Relaxed point defects in Ba3Sc2O5Cu2Se2 (I4/mmm)

Each is one defect in a periodic cell, named by the atoms that it adds and removes. Nearby atoms may have rearranged, and its site needn't be the most stable one. Unless it was free, the lattice is the bulk crystal's, which may come from another functional.

One interstitial O atom (Ba27Cu18O46Sc18Se18, charge -2), relaxed in r2SCAN:
127
Lattice="12.5265 0 0 0 12.5265 0 6.2632 6.2632 13.9269" pbc="T T T"
Sc 8.362 4.173 1.918
Sc 8.363 8.31 1.916
O 8.364 10.353 1.95
Sc 4.168 12.504 1.919
Sc 8.363 12.504 1.908
Sc 12.556 12.504 1.916
O 8.363 2.129 1.955
Sc 4.214 4.125 1.981
Sc 12.51 4.125 1.979
Sc 4.213 8.354 1.979
Sc 12.511 8.353 1.976
O 6.212 12.504 1.954
O 10.513 12.504 1.951
O 2.098 4.144 2.236
O 4.194 6.24 2.239
O 12.532 6.24 2.237
O 2.099 8.334 2.238
O 12.527 10.424 2.249
O 4.199 2.055 2.253
O 12.527 2.055 2.253
O 6.285 4.141 2.256
O 10.44 4.141 2.256
O 8.365 6.241 2.281
O 6.285 8.339 2.252
O 10.441 8.339 2.252
O 4.198 10.425 2.252
O 2.098 12.503 2.277
O 8.365 12.5 3.825
Ba 6.436 1.901 3.929
Ba 10.292 1.902 3.928
Ba 2.099 2.069 3.941
Ba 2.1 6.239 3.928
Ba 6.272 6.244 3.943
Ba 10.46 6.242 3.943
Ba 2.1 10.415 3.939
Ba 6.434 10.579 3.927
Ba 10.295 10.581 3.922
Se 4.223 4.13 5.515
Se 12.523 4.131 5.528
Se 8.368 4.182 5.517
Se 8.373 8.321 5.507
Se 4.223 8.353 5.516
Se 12.529 8.352 5.526
Se 4.172 12.503 5.495
Se 12.554 12.502 5.508
Se 8.352 12.514 6.574
Cu 10.435 4.087 6.939
Cu 14.662 4.147 6.899
Cu 4.152 6.243 6.898
Cu 12.52 6.244 6.916
Cu 14.66 8.328 6.911
Cu 6.298 8.391 6.948
Cu 10.455 8.395 6.934
Cu 4.202 10.429 6.938
Cu 12.458 10.441 6.939
Cu 14.641 12.505 6.934
Cu 4.226 14.571 6.93
Cu 12.461 14.57 6.928
Cu 6.292 4.085 6.952
Cu 8.371 6.273 6.961
Cu 8.355 10.142 7.071
Cu 5.98 12.483 7.079
Cu 10.722 12.489 7.071
Cu 8.362 14.881 7.078
Se 6.263 6.237 8.296
Se 10.448 6.239 8.312
Se 14.613 6.238 8.308
Se 14.611 10.417 8.307
Se 14.618 14.592 8.302
Se 6.196 10.349 8.477
Se 10.507 10.351 8.486
Se 6.198 14.651 8.476
Se 10.513 14.653 8.483
Ba 8.357 8.322 9.949
Ba 12.544 8.315 9.936
Ba 16.698 8.312 9.933
Ba 8.356 12.505 9.893
Ba 12.542 12.506 9.947
Ba 16.7 12.507 9.948
Ba 8.355 16.686 9.946
Ba 12.549 16.691 9.929
Ba 16.698 16.69 9.934
O 8.36 6.241 11.565
O 12.514 6.241 11.621
O 16.731 6.241 11.624
O 14.621 8.35 11.623
O 14.621 12.504 11.568
O 14.622 16.658 11.622
O 6.275 8.327 11.651
O 10.443 8.327 11.653
O 8.359 10.411 11.673
O 12.538 10.422 11.651
O 16.707 10.42 11.651
O 6.263 12.503 11.671
O 10.454 12.503 11.67
O 8.36 14.599 11.669
O 12.537 14.588 11.653
O 16.708 14.588 11.654
O 6.275 16.682 11.652
O 10.443 16.682 11.652
Sc 6.286 6.242 11.905
Sc 10.434 6.242 11.905
Sc 14.623 6.24 11.853
Sc 6.266 10.411 11.925
Sc 10.453 10.412 11.925
Sc 14.622 10.431 11.907
Sc 6.267 14.595 11.923
Sc 10.452 14.595 11.923
Sc 14.623 14.577 11.906
O 14.621 6.245 13.758
O 6.402 6.242 13.867
O 10.322 6.242 13.869
Ba 12.566 8.3 13.904
Ba 16.68 8.299 13.903
Ba 8.363 8.351 13.893
O 6.263 10.407 13.915
O 10.458 10.409 13.917
O 14.624 10.545 13.869
Ba 8.361 12.504 13.919
Ba 12.514 12.503 13.897
Ba 16.732 12.504 13.895
O 14.625 14.461 13.868
O 6.265 14.598 13.914
O 10.457 14.598 13.915
Ba 8.362 16.658 13.89
Ba 12.567 16.71 13.903
Ba 16.68 16.71 13.901

One interstitial O atom (Ba27Cu18O46Sc18Se18, charge -1, atomic moments summing to 0.8 μB), relaxed in r2SCAN:
127
Lattice="12.5265 0 0 0 12.5265 0 6.2632 6.2632 13.9269" pbc="T T T"
Sc 8.36 4.172 1.926
Sc 8.361 8.311 1.925
Sc 4.167 12.504 1.921
Sc 12.554 12.503 1.92
O 8.361 2.118 2.011
Sc 4.204 4.134 1.972
Sc 12.516 4.134 1.972
Sc 4.204 8.346 1.972
Sc 12.517 8.346 1.972
O 8.362 10.365 2.01
O 6.221 12.504 2.013
Sc 8.361 12.505 1.957
O 10.5 12.503 2.012
O 4.195 2.059 2.25
O 2.097 4.15 2.235
O 4.194 6.24 2.238
O 12.531 6.24 2.237
O 2.098 8.329 2.236
O 6.28 8.334 2.25
O 4.196 10.422 2.249
O 12.527 2.058 2.25
O 6.28 4.147 2.251
O 10.441 4.147 2.25
O 8.361 6.241 2.27
O 10.441 8.334 2.251
O 12.526 10.421 2.25
O 2.097 12.504 2.271
Ba 6.386 1.959 3.92
Ba 10.334 1.959 3.92
Ba 2.099 2.071 3.943
Ba 2.101 6.24 3.94
Ba 10.454 6.24 3.947
Ba 2.099 10.412 3.94
Ba 6.386 10.526 3.918
Ba 10.337 10.526 3.918
O 8.359 12.504 3.945
Ba 6.274 6.242 3.951
Se 4.213 4.139 5.527
Se 12.529 4.135 5.527
Se 8.368 4.169 5.521
Se 4.215 8.349 5.522
Se 8.368 8.329 5.514
Se 12.531 8.345 5.524
Se 4.175 12.503 5.523
Se 12.545 12.5 5.523
Se 8.363 12.511 6.287
Cu 6.288 4.1 6.945
Cu 10.453 4.1 6.927
Cu 14.653 4.167 6.913
Cu 12.535 6.246 6.91
Cu 4.157 6.252 6.914
Cu 8.376 6.266 6.944
Cu 14.651 8.321 6.919
Cu 6.295 8.385 6.949
Cu 10.454 8.367 6.925
Cu 4.202 10.411 6.939
Cu 12.492 10.408 6.938
Cu 14.623 12.503 6.945
Cu 4.202 14.591 6.94
Cu 12.495 14.587 6.935
Cu 8.362 10.19 7.073
Cu 6.045 12.489 7.067
Cu 10.678 12.487 7.074
Cu 8.361 14.828 7.073
Se 6.268 6.238 8.297
Se 10.452 6.237 8.308
Se 14.615 6.242 8.32
Se 14.617 10.414 8.315
Se 14.618 14.596 8.31
Se 6.228 10.38 8.437
Se 10.481 10.374 8.437
Se 6.23 14.623 8.43
Se 10.484 14.625 8.435
Ba 8.358 8.317 9.942
Ba 12.543 8.32 9.931
Ba 16.7 8.317 9.929
Ba 8.358 12.505 9.929
Ba 12.546 12.505 9.948
Ba 16.697 12.506 9.946
Ba 8.358 16.689 9.939
Ba 12.544 16.686 9.926
Ba 16.702 16.688 9.929
O 8.36 6.241 11.576
O 12.521 6.241 11.626
O 16.723 6.241 11.628
O 6.275 8.328 11.638
O 10.443 8.328 11.638
O 14.621 8.343 11.631
O 12.536 10.421 11.641
O 16.708 10.42 11.64
O 14.621 12.504 11.584
O 12.536 14.588 11.642
O 16.709 14.59 11.64
O 6.276 16.68 11.637
O 10.443 16.679 11.637
O 14.621 16.666 11.63
O 8.36 10.414 11.659
O 6.268 12.504 11.657
O 10.449 12.503 11.657
O 8.36 14.595 11.658
Sc 6.282 6.241 11.903
Sc 10.438 6.241 11.904
Sc 14.622 6.242 11.885
Sc 6.266 10.412 11.923
Sc 10.452 10.412 11.924
Sc 14.622 10.427 11.907
Sc 6.267 14.596 11.924
Sc 10.453 14.595 11.924
Sc 14.623 14.582 11.907
O 14.62 6.243 13.817
O 6.372 6.24 13.87
O 10.348 6.241 13.871
Ba 8.36 8.345 13.894
Ba 12.564 8.3 13.911
Ba 16.681 8.299 13.91
O 6.264 10.411 13.91
O 10.455 10.412 13.911
O 14.622 10.517 13.875
Ba 8.36 12.503 13.924
Ba 12.519 12.504 13.894
Ba 16.726 12.504 13.891
O 14.624 14.491 13.875
O 6.265 14.596 13.911
O 10.455 14.595 13.911
Ba 8.361 16.663 13.891
Ba 12.564 16.71 13.91
Ba 16.681 16.71 13.909

One interstitial Se atom (Ba27Cu18O45Sc18Se19, charge -2), relaxed in r2SCAN:
127
Lattice="12.5265 0 0 0 12.5265 0 6.2632 6.2632 13.9269" pbc="T T T"
Sc 8.356 4.144 1.913
Sc 12.534 4.171 1.944
O 8.363 6.192 1.94
Sc 4.161 8.343 1.916
Sc 8.365 8.344 1.863
O 10.513 8.344 1.92
Sc 12.56 8.345 1.907
O 8.363 10.495 1.939
Sc 8.357 12.543 1.911
Sc 12.534 12.519 1.942
Sc 4.188 4.173 1.956
O 6.21 8.344 1.959
Sc 4.188 12.515 1.953
O 4.175 2.08 2.239
O 12.551 2.081 2.233
O 6.267 4.147 2.233
O 10.453 4.139 2.217
O 2.096 4.155 2.237
O 4.161 6.253 2.233
O 12.56 6.251 2.219
O 4.162 10.435 2.23
O 12.56 10.439 2.217
O 2.096 12.532 2.235
O 6.267 12.537 2.232
O 10.453 12.547 2.216
O 8.358 2.08 2.317
O 2.097 8.344 2.318
Ba 10.458 2.081 3.948
Ba 10.456 6.241 3.884
Ba 6.27 6.259 3.903
Ba 6.272 10.427 3.902
Ba 10.454 10.446 3.885
Ba 2.096 2.08 3.956
Ba 6.265 2.08 3.958
Ba 2.092 6.248 3.954
Ba 2.093 10.442 3.952
Se 8.392 8.342 4.356
Se 8.357 4.158 5.534
Se 4.145 8.342 5.536
Se 12.511 8.345 5.512
Se 8.363 12.533 5.528
Se 4.198 4.179 5.557
Se 12.526 4.178 5.565
Se 4.198 12.509 5.572
Se 12.527 12.511 5.562
Cu 14.638 4.181 6.933
Cu 14.552 8.366 6.941
Cu 14.629 12.511 6.937
Cu 4.187 14.613 6.949
Cu 12.511 14.61 6.944
Cu 6.302 4.234 7.007
Cu 10.423 4.232 6.99
Cu 4.253 6.274 6.996
Cu 12.465 6.295 6.991
Cu 4.256 10.406 6.994
Cu 12.486 10.396 6.987
Cu 6.318 12.445 7.008
Cu 10.43 12.46 6.986
Cu 8.378 14.604 6.96
Cu 8.384 5.977 7.052
Cu 5.94 8.358 7.065
Cu 10.698 8.359 7.069
Cu 8.39 10.726 7.062
Se 8.302 8.354 7.214
Se 14.618 6.265 8.321
Se 14.625 10.436 8.332
Se 6.276 14.605 8.328
Se 10.448 14.608 8.34
Se 14.617 14.613 8.33
Se 10.544 6.161 8.541
Se 10.554 10.534 8.54
Se 6.158 6.144 8.564
Se 6.162 10.543 8.567
Ba 12.561 12.544 9.939
Ba 16.679 12.553 9.949
Ba 12.555 16.677 9.94
Ba 16.676 16.661 9.947
Ba 12.538 8.345 9.954
Ba 16.698 8.343 9.951
Ba 8.363 12.527 9.955
Ba 8.36 16.69 9.953
Ba 8.359 8.345 10.157
O 14.62 8.344 11.568
O 8.361 14.609 11.566
O 12.516 14.609 11.643
O 8.359 6.215 11.733
O 16.697 6.249 11.668
O 12.542 6.253 11.664
O 6.227 8.344 11.728
O 10.487 8.345 11.738
O 12.543 10.437 11.665
O 16.698 10.439 11.668
O 8.361 10.475 11.734
O 6.266 12.53 11.667
O 10.454 12.53 11.667
O 14.618 12.502 11.654
O 16.726 14.608 11.666
O 6.265 16.684 11.668
O 10.452 16.687 11.667
O 14.616 16.712 11.654
Sc 6.246 6.233 11.917
Sc 10.469 6.234 11.926
Sc 14.62 6.271 11.91
Sc 14.621 10.415 11.911
Sc 6.247 10.456 11.917
Sc 10.472 10.457 11.927
Sc 6.29 14.607 11.91
Sc 10.433 14.608 11.911
Sc 14.619 14.607 11.863
O 14.605 14.606 13.771
O 14.616 6.405 13.871
Ba 8.359 8.345 13.911
Ba 12.512 8.342 13.887
Ba 16.731 8.343 13.88
O 14.617 10.282 13.872
O 6.264 10.44 13.902
O 10.459 10.443 13.912
Ba 8.359 12.498 13.884
Ba 12.563 12.545 13.898
Ba 16.685 12.545 13.888
O 6.433 14.606 13.869
O 10.308 14.606 13.874
Ba 8.36 16.717 13.883
Ba 12.561 16.668 13.897
Ba 16.686 16.669 13.885
O 6.264 18.776 13.901
O 10.458 18.772 13.91

One interstitial Se atom (Ba27Cu18O45Sc18Se19, charge -1, atomic moments summing to 0.7 μB), loosely relaxed in r2SCAN:
127
Lattice="12.5265 0 0 0 12.5265 0 6.2632 6.2632 13.9269" pbc="T T T"
Sc 8.356 4.149 1.92
Sc 4.181 4.166 1.944
Sc 12.544 4.162 1.934
Sc 4.165 8.342 1.922
Sc 8.361 8.344 1.856
Sc 12.555 8.344 1.915
Sc 4.181 12.524 1.942
Sc 8.357 12.54 1.918
Sc 12.544 12.528 1.933
O 8.362 6.208 1.998
O 6.225 8.343 2.012
O 10.497 8.343 1.982
O 8.361 10.481 1.997
O 4.175 2.082 2.242
O 12.552 2.082 2.239
O 10.456 4.141 2.209
O 2.098 4.156 2.242
O 6.266 4.153 2.23
O 12.558 6.248 2.213
O 4.166 6.251 2.228
O 4.165 10.437 2.221
O 12.56 10.441 2.208
O 2.098 12.533 2.239
O 6.265 12.535 2.228
O 10.456 12.548 2.207
O 8.357 2.081 2.307
O 2.097 8.343 2.306
Ba 10.461 2.082 3.941
Ba 2.093 6.245 3.948
Ba 6.251 6.242 3.901
Ba 10.483 6.21 3.88
Ba 2.093 10.445 3.942
Ba 6.247 10.447 3.895
Ba 10.486 10.478 3.876
Ba 2.096 2.08 3.956
Ba 6.26 2.081 3.952
Se 8.399 8.346 4.424
Se 8.356 4.161 5.529
Se 4.162 8.345 5.539
Se 12.515 8.344 5.506
Se 8.361 12.524 5.521
Se 4.196 4.18 5.57
Se 12.528 4.176 5.569
Se 4.196 12.512 5.576
Se 12.527 12.513 5.567
Cu 14.633 4.173 6.946
Se 8.301 8.34 6.922
Cu 14.569 8.371 6.94
Cu 14.626 12.514 6.944
Cu 12.511 14.608 6.949
Cu 6.293 4.215 6.996
Cu 10.424 4.209 6.973
Cu 4.233 6.272 6.999
Cu 12.487 6.288 6.975
Cu 4.232 10.414 6.995
Cu 12.498 10.401 6.968
Cu 6.305 12.462 6.992
Cu 10.43 12.476 6.97
Cu 4.18 14.611 6.957
Cu 8.38 14.601 6.955
Cu 8.38 5.914 7.167
Cu 10.758 8.349 7.152
Cu 5.904 8.366 7.174
Cu 8.378 10.768 7.153
Se 14.616 6.267 8.329
Se 14.619 10.435 8.342
Se 6.279 14.606 8.333
Se 10.444 14.608 8.346
Se 14.618 14.612 8.341
Se 6.188 6.171 8.539
Se 10.527 6.184 8.514
Se 6.195 10.522 8.54
Se 10.533 10.508 8.512
Ba 12.551 12.539 9.943
Ba 16.686 12.546 9.95
Ba 12.553 16.678 9.947
Ba 16.688 16.674 9.948
Ba 8.357 8.346 10.028
Ba 12.551 8.345 9.971
Ba 16.685 8.344 9.974
Ba 8.36 12.541 9.972
Ba 8.357 16.675 9.974
O 14.618 8.345 11.601
O 8.36 14.608 11.601
O 12.52 14.607 11.646
O 8.359 6.245 11.685
O 12.539 6.256 11.662
O 16.699 6.254 11.668
O 6.255 8.346 11.681
O 10.458 8.346 11.689
O 8.359 10.447 11.686
O 12.538 10.435 11.662
O 16.699 10.437 11.666
O 6.268 12.528 11.665
O 10.448 12.527 11.664
O 14.617 12.507 11.652
O 16.72 14.608 11.66
O 6.268 16.689 11.667
O 10.448 16.689 11.664
O 14.618 16.707 11.653
Sc 6.256 6.245 11.91
Sc 10.459 6.244 11.915
Sc 14.619 6.264 11.919
Sc 6.256 10.447 11.91
Sc 10.46 10.448 11.916
Sc 14.618 10.424 11.92
Sc 6.28 14.608 11.918
Sc 10.44 14.607 11.919
Sc 14.618 14.607 11.87
O 14.609 14.607 13.795
O 6.279 6.266 13.892
O 10.446 6.259 13.899
O 14.614 6.375 13.879
Ba 8.361 8.345 13.885
Ba 12.517 8.343 13.89
Ba 16.723 8.345 13.886
O 14.614 10.316 13.881
O 6.279 10.425 13.893
O 10.446 10.432 13.9
Ba 8.358 12.504 13.889
Ba 12.553 12.536 13.898
Ba 16.693 12.536 13.892
O 6.397 14.605 13.878
O 10.336 14.605 13.882
Ba 8.359 16.712 13.886
Ba 12.552 16.678 13.897
Ba 16.693 16.677 13.892

One interstitial Ba atom (Ba28Cu18O45Sc18Se18, charge +2), loosely relaxed in r2SCAN:
127
Lattice="12.5265 0 0 0 12.5265 0 6.2632 6.2632 13.9269" pbc="T T T"
O 8.394 4.177 0.014
O 12.482 4.177 0.01
O 4.177 8.394 0.013
O 4.177 12.483 0.009
O 4.177 4.176 0.063
Sc 8.318 8.317 1.915
Sc 12.562 8.317 1.911
Sc 8.318 12.561 1.913
Sc 12.562 12.561 1.91
Sc 4.176 4.174 2.009
Sc 8.334 4.174 1.968
Sc 12.543 4.174 1.965
Sc 4.176 8.332 1.968
Sc 4.176 12.542 1.964
O 10.439 4.172 2.25
O 12.536 6.261 2.248
O 10.441 8.324 2.155
O 4.175 10.438 2.249
O 8.325 10.439 2.156
O 12.556 10.439 2.153
O 2.09 12.535 2.248
O 6.262 12.534 2.249
O 10.44 12.554 2.155
O 4.176 2.081 2.277
O 8.342 2.088 2.254
O 12.537 2.089 2.251
O 2.082 4.172 2.276
O 6.269 4.173 2.28
O 4.176 6.267 2.278
O 8.342 6.261 2.251
O 2.089 8.339 2.252
O 6.262 8.34 2.253
Ba 10.44 10.439 3.547
Ba 10.44 2.11 3.843
Ba 10.439 6.238 3.833
Ba 2.112 10.438 3.838
Ba 6.239 10.437 3.837
Ba 2.094 2.092 3.96
Ba 6.255 2.09 3.958
Ba 2.094 6.252 3.956
Ba 6.256 6.254 3.958
Se 8.37 4.167 5.524
Se 12.497 4.167 5.533
Se 4.175 8.369 5.52
Se 4.173 12.495 5.533
Se 4.176 4.174 5.584
Se 8.332 8.326 5.601
Se 12.541 8.323 5.597
Se 8.335 12.531 5.599
Se 12.535 12.527 5.593
Cu 10.438 7.446 6.656
Cu 7.463 10.44 6.657
Ba 10.433 10.416 6.65
Cu 13.402 10.422 6.657
Cu 10.432 13.385 6.664
Cu 14.598 4.183 6.944
Cu 10.418 4.282 6.945
Cu 4.184 10.415 6.947
Cu 4.184 14.595 6.944
Cu 6.284 4.183 6.951
Cu 8.315 6.113 7.012
Cu 12.558 6.123 7.009
Cu 4.183 6.284 6.951
Cu 6.117 8.319 7.014
Cu 14.763 8.314 7.018
Cu 6.13 12.559 7.009
Cu 14.742 12.551 7.01
Cu 12.553 14.736 7.01
Cu 8.318 14.753 7.021
Se 6.263 6.264 8.367
Se 14.615 6.26 8.362
Se 6.26 14.616 8.362
Se 14.617 14.616 8.351
Se 6.157 10.439 8.541
Se 14.722 10.437 8.534
Se 10.437 14.746 8.511
Se 10.437 6.18 8.569
Se 10.438 10.447 9.341
Ba 16.7 16.701 9.93
Ba 8.31 8.318 10.029
Ba 12.569 8.317 10.029
Ba 16.7 8.318 10.01
Ba 8.316 12.57 10.024
Ba 12.563 12.571 10.024
Ba 16.699 12.562 10.004
Ba 8.316 16.702 10.008
Ba 12.561 16.702 10.004
O 8.345 6.248 11.685
O 12.532 6.248 11.684
O 16.701 6.241 11.672
O 6.244 8.347 11.687
O 14.632 8.347 11.689
O 16.701 10.442 11.668
O 6.247 12.532 11.681
O 14.629 12.532 11.684
O 8.346 14.632 11.686
O 12.531 14.633 11.685
O 16.701 14.636 11.673
O 6.24 16.701 11.672
O 10.438 16.702 11.667
O 14.635 16.701 11.673
O 10.437 8.319 11.825
O 8.317 10.44 11.826
O 12.56 10.44 11.825
O 10.437 12.562 11.825
Sc 6.265 6.266 11.932
Sc 14.611 6.266 11.935
Sc 6.265 14.611 11.934
Sc 14.611 14.612 11.937
Sc 10.439 6.259 11.962
Sc 6.257 10.441 11.964
Sc 10.439 10.441 11.983
Sc 14.62 10.441 11.967
Sc 10.439 14.621 11.968
Ba 16.703 16.702 13.764
O 6.282 6.282 13.892
O 14.596 6.282 13.895
Ba 8.382 8.381 13.9
Ba 12.496 8.381 13.9
Ba 16.702 8.363 13.884
Ba 8.381 12.495 13.9
Ba 12.497 12.496 13.901
Ba 16.703 12.516 13.883
O 6.283 14.594 13.893
O 14.594 14.594 13.896
Ba 8.363 16.703 13.883
Ba 12.516 16.703 13.883

One interstitial Ba atom (Ba28Cu18O45Sc18Se18, charge +1, atomic moments summing to 0.5 μB), relaxed in r2SCAN:
127
Lattice="12.5265 0 0 0 12.5265 0 6.2632 6.2632 13.9269" pbc="T T T"
O 8.405 4.175 0.017
O 12.468 4.176 0.015
O 4.175 8.405 0.017
O 4.176 12.468 0.013
O 4.176 4.176 0.077
Sc 8.319 8.319 1.921
Sc 12.559 8.319 1.918
Sc 8.32 12.557 1.919
Sc 12.557 12.557 1.918
Sc 4.175 4.174 2.021
Sc 8.339 4.174 1.975
Sc 12.535 4.174 1.974
Sc 4.176 8.337 1.976
Sc 4.175 12.533 1.972
O 8.343 2.086 2.25
O 12.533 2.087 2.246
O 8.344 6.262 2.247
O 12.533 6.262 2.245
O 2.088 8.341 2.249
O 6.263 8.341 2.248
O 10.439 8.324 2.163
O 8.325 10.438 2.164
O 12.554 10.438 2.162
O 2.088 12.531 2.244
O 6.263 12.53 2.246
O 10.439 12.553 2.164
O 4.176 2.078 2.275
O 2.079 4.173 2.275
O 6.27 4.173 2.278
O 10.437 4.172 2.266
O 4.176 6.268 2.278
O 4.175 10.436 2.266
Ba 10.44 10.44 3.563
Ba 10.438 2.103 3.874
Ba 10.438 6.244 3.864
Ba 2.104 10.436 3.87
Ba 6.246 10.437 3.868
Ba 2.095 2.093 3.965
Ba 6.253 2.092 3.965
Ba 2.094 6.25 3.965
Ba 6.255 6.252 3.967
Se 8.367 4.168 5.531
Se 12.494 4.168 5.536
Se 4.175 8.365 5.529
Se 4.173 12.492 5.535
Se 4.174 4.172 5.578
Se 8.309 8.302 5.574
Se 12.571 8.301 5.576
Se 8.309 12.564 5.574
Se 12.567 12.56 5.567
Cu 10.444 7.543 6.679
Cu 7.555 10.444 6.678
Ba 10.44 10.429 6.682
Cu 13.316 10.443 6.683
Cu 10.445 13.305 6.688
Cu 6.289 4.183 6.95
Cu 14.586 4.184 6.936
Cu 4.183 14.581 6.933
Cu 10.412 4.277 6.957
Cu 8.324 6.155 6.982
Cu 12.555 6.152 6.979
Cu 4.183 6.288 6.95
Cu 6.161 8.324 6.984
Cu 14.721 8.326 6.985
Cu 4.184 10.41 6.96
Cu 6.16 12.558 6.981
Cu 14.716 12.558 6.985
Cu 8.32 14.71 6.987
Cu 12.57 14.706 6.981
Se 6.263 6.262 8.363
Se 14.618 6.26 8.356
Se 6.256 14.619 8.357
Se 14.623 14.621 8.353
Se 10.436 6.188 8.541
Se 6.166 10.44 8.513
Se 14.714 10.438 8.508
Se 10.442 14.738 8.482
Se 10.439 10.442 9.392
Ba 16.7 16.701 9.928
Ba 8.314 8.322 10.012
Ba 12.564 8.323 10.01
Ba 16.701 8.322 9.99
Ba 8.32 12.566 10.006
Ba 12.557 12.564 10.005
Ba 16.701 12.556 9.987
Ba 8.321 16.7 9.99
Ba 12.557 16.702 9.986
O 8.344 6.247 11.683
O 12.531 6.248 11.681
O 16.7 6.243 11.668
O 6.243 8.346 11.684
O 14.631 8.346 11.684
O 16.701 10.441 11.661
O 6.247 12.532 11.678
O 14.628 12.532 11.68
O 8.346 14.632 11.682
O 12.53 14.632 11.68
O 16.7 14.633 11.67
O 6.241 16.7 11.669
O 10.438 16.701 11.66
O 14.632 16.701 11.67
O 10.437 8.315 11.845
O 8.314 10.44 11.845
O 12.562 10.439 11.843
O 10.436 12.564 11.843
Sc 6.265 6.265 11.931
Sc 14.61 6.265 11.933
Sc 6.265 14.61 11.933
Sc 14.61 14.611 11.935
Sc 10.438 6.257 11.964
Sc 6.256 10.44 11.965
Sc 10.438 10.439 11.996
Sc 14.62 10.44 11.968
Sc 10.438 14.621 11.968
Ba 16.702 16.701 13.78
O 6.275 6.274 13.894
O 14.599 6.277 13.896
Ba 8.378 8.377 13.906
Ba 12.497 8.377 13.906
Ba 16.702 8.36 13.894
Ba 8.378 12.497 13.905
Ba 12.498 12.498 13.906
Ba 16.701 12.516 13.892
O 6.278 14.598 13.895
O 14.598 14.598 13.897
Ba 8.361 16.702 13.892
Ba 12.516 16.702 13.893

One interstitial Cu atom (Ba27Cu19O45Sc18Se18, charge +1), relaxed in r2SCAN:
127
Lattice="12.5265 0 0 0 12.5265 0 6.2632 6.2632 13.9269" pbc="T T T"
O 8.362 4.177 0.004
O 4.176 8.361 0.002
O 8.379 8.379 0.003
Sc 12.554 12.552 1.942
Sc 4.185 4.184 1.96
Sc 8.356 4.178 1.978
Sc 12.546 4.176 1.954
Sc 4.178 8.354 1.975
Sc 8.366 8.365 1.964
Sc 12.546 8.353 1.952
Sc 4.177 12.546 1.953
Sc 8.354 12.544 1.953
O 4.185 2.099 2.239
O 12.54 2.097 2.247
O 2.099 4.183 2.239
O 10.452 4.172 2.232
O 12.543 6.268 2.237
O 4.173 10.451 2.228
O 12.55 10.452 2.21
O 2.098 12.539 2.247
O 6.269 12.541 2.236
O 10.453 12.547 2.21
O 8.358 2.093 2.263
O 6.272 4.187 2.254
O 4.189 6.271 2.253
O 8.361 6.278 2.26
O 2.095 8.356 2.263
O 6.278 8.359 2.258
O 10.456 8.358 2.252
O 8.36 10.454 2.253
Ba 10.477 10.475 3.844
Ba 10.454 2.088 3.946
Ba 10.461 6.241 3.89
Ba 2.091 10.454 3.947
Ba 6.24 10.46 3.886
Ba 2.095 2.095 3.957
Ba 6.26 2.104 3.952
Ba 2.105 6.258 3.953
Ba 6.268 6.267 3.958
Se 8.36 4.195 5.526
Se 12.518 4.156 5.536
Se 4.195 8.359 5.526
Se 4.155 12.517 5.534
Se 4.183 4.18 5.564
Se 12.577 8.37 5.58
Se 12.525 12.522 5.566
Se 8.367 12.572 5.588
Se 8.379 8.382 5.653
Cu 10.683 7.642 6.779
Cu 9.803 9.834 6.81
Cu 7.606 10.688 6.78
Cu 10.419 4.088 6.946
Cu 6.284 4.188 6.949
Cu 14.61 4.185 6.949
Cu 4.188 6.283 6.949
Cu 4.089 10.42 6.945
Cu 10.439 12.396 6.94
Cu 12.66 6.128 6.95
Cu 8.421 6.184 6.992
Cu 6.183 8.422 6.992
Cu 14.703 8.372 6.983
Cu 12.386 10.432 6.951
Cu 14.609 12.52 6.958
Cu 6.113 12.676 6.958
Cu 4.184 14.61 6.95
Cu 12.518 14.607 6.957
Cu 8.372 14.704 6.983
Se 6.286 6.286 8.335
Se 14.629 14.629 8.334
Se 14.645 6.273 8.367
Se 14.574 10.453 8.356
Se 6.274 14.65 8.374
Se 10.454 14.576 8.357
Se 10.453 6.121 8.481
Se 6.112 10.452 8.496
Se 10.59 10.587 8.743
Ba 8.36 8.361 9.929
Ba 16.712 16.716 9.942
Ba 12.566 8.336 9.96
Ba 16.685 8.346 9.975
Ba 8.336 12.56 9.96
Ba 12.6 12.596 9.995
Ba 16.675 12.559 9.967
Ba 8.351 16.691 9.974
Ba 12.559 16.68 9.962
O 8.362 6.279 11.641
O 6.276 8.362 11.642
O 12.54 6.256 11.667
O 16.714 6.27 11.673
O 10.454 8.359 11.66
O 14.618 8.357 11.681
O 16.705 10.447 11.671
O 8.359 10.454 11.661
O 12.551 10.456 11.689
O 6.255 12.54 11.666
O 14.641 12.547 11.713
O 10.456 12.551 11.688
O 8.357 14.619 11.675
O 12.547 14.642 11.71
O 16.714 14.639 11.67
O 6.27 16.714 11.67
O 10.447 16.705 11.669
O 14.636 16.714 11.669
Sc 6.283 6.282 11.923
Sc 10.447 6.269 11.921
Sc 14.623 6.268 11.94
Sc 6.269 10.447 11.921
Sc 10.461 10.46 11.916
Sc 6.269 14.623 11.939
Sc 14.622 10.446 11.953
Sc 10.446 14.621 11.951
Sc 14.639 14.64 11.963
O 6.294 6.292 13.899
O 10.439 6.275 13.904
O 14.617 6.273 13.912
Ba 8.374 8.374 13.877
Ba 12.525 8.365 13.898
Ba 16.715 8.363 13.913
O 6.275 10.439 13.904
O 10.452 10.451 13.908
Ba 8.366 12.525 13.896
Ba 12.534 12.534 13.923
Ba 16.717 12.525 13.901
O 6.276 14.616 13.911
Ba 8.365 16.712 13.912
Ba 12.523 16.715 13.899
Ba 16.729 16.727 13.879
